Relaxed structures from a DFT study of the reaction O-H* + AlMe3 → O-AlMe2* + CH4 (first ligand exchange) on α-cristobalite SiO2(101) with 4.9 single silanols per nm²

They can include metastable forms and reference structures, such as a clean host or a free molecule. Learned potentials proposed many of the starting structures, and made any amorphous part.

A slab (AlC2H21O64Si32), relaxed in r2SCAN+rVV10 with the first 40 atoms held:
120
Lattice="12.8567 0 0 -2.0524 12.6918 0 0 0 25" pbc="T T F"
H 7.08 2.814 6
H 3.353 5.987 6
H -0.375 9.16 6
H 8.755 12.333 6
H 1.73 0.184 6.474
H 10.859 3.357 6.474
H 7.132 6.53 6.474
H 3.405 9.703 6.474
O 5.86 1.102 7.332
O 2.133 4.275 7.332
O 11.262 7.448 7.332
O 7.535 10.621 7.332
Si 6.589 2.542 7.355
Si 2.862 5.715 7.355
Si -0.866 8.888 7.355
Si 8.264 12.061 7.355
Si 2.254 0.294 7.843
O 9.266 0.518 7.774
Si 11.383 3.467 7.843
O 5.539 3.691 7.774
Si 7.656 6.64 7.843
O 1.812 6.864 7.774
Si 3.929 9.813 7.843
O 10.942 10.037 7.774
O 0 2.816 7.898
O 9.129 5.989 7.898
O 5.402 9.162 7.898
O 1.675 12.335 7.898
Si 5.232 0.017 8.345
O 2.383 1.84 8.29
Si 1.505 3.19 8.345
O 11.512 5.013 8.29
Si 10.634 6.363 8.345
O 7.785 8.186 8.29
Si 6.907 9.536 8.345
O 4.058 11.358 8.29
O 7.806 2.577 8.414
O 4.078 5.75 8.414
O 0.351 8.923 8.414
O 9.48 12.096 8.414
Si 9.103 1.717 8.859
O 10.408 2.672 8.863
Si 5.378 4.89 8.851
O 6.679 5.847 8.864
Si 1.651 8.066 8.854
O 2.951 9.023 8.865
Si 10.781 11.24 8.852
O -0.773 12.194 8.865
O 5.252 0.679 9.807
O 1.526 3.822 9.83
O 10.653 7.008 9.822
O 6.911 10.172 9.825
O 5.188 4.294 10.341
O 8.902 1.155 10.36
O 1.452 7.522 10.364
O 10.609 10.681 10.361
O 0.035 2.178 11.241
O 9.197 5.351 11.241
Si 4.596 0.467 11.252
Si 0.841 3.583 11.266
Si 9.978 6.771 11.264
O 5.449 8.57 11.306
Si 6.243 9.984 11.284
O 1.743 11.736 11.259
O 3.551 1.662 11.554
O -0.152 4.811 11.597
O 8.967 7.985 11.594
O 5.251 11.216 11.583
Si 9.359 1.356 11.905
Si 5.667 4.541 11.87
Si 1.934 7.704 11.901
Si 11.055 10.896 11.901
O 10.836 0.74 12.132
O 7.132 3.928 12.138
O 3.398 7.088 12.13
O 5.78 6.111 12.192
O -0.313 10.313 12.173
O 9.505 2.927 12.268
O 2.051 9.279 12.299
Si 1.242 10.656 12.345
O -1.684 12.462 12.295
O 5.748 0.51 12.365
Si 12.37 1.141 12.38
O 1.986 3.57 12.413
Si 8.679 4.309 12.379
O 11.143 6.793 12.387
Si 4.944 7.479 12.398
O 7.431 9.99 12.383
Si 3.35 2.761 12.729
Si -0.397 5.928 12.748
Si 8.732 9.106 12.746
O 4.606 3.769 12.83
O 0.871 6.932 12.843
O 10.017 10.094 12.838
Si 4.983 12.282 12.793
O 8.317 0.593 12.869
O -0.281 1.84 13.841
O 8.895 5.004 13.838
O 1.594 11.341 13.844
O 5.102 8.036 13.902
H 1.176 12.205 13.995
O 3.067 1.962 14.125
O 4.612 11.534 14.137
H 0.6 1.766 14.226
H 9.794 4.963 14.192
O -0.747 5.198 14.159
H 5.97 8.319 14.212
O 8.404 8.385 14.164
H -0.388 4.317 14.308
H 8.683 7.471 14.281
H 3.752 1.892 14.802
Al 3.194 11.285 15.135
H 2.844 8.742 15.206
H 5.254 1.133 15.632
C 2.962 9.537 15.946
C 4.82 0.25 16.12
H 3.757 0.426 16.317
H 3.821 9.254 16.56
H 2.082 9.518 16.597
H 5.291 0.217 17.108
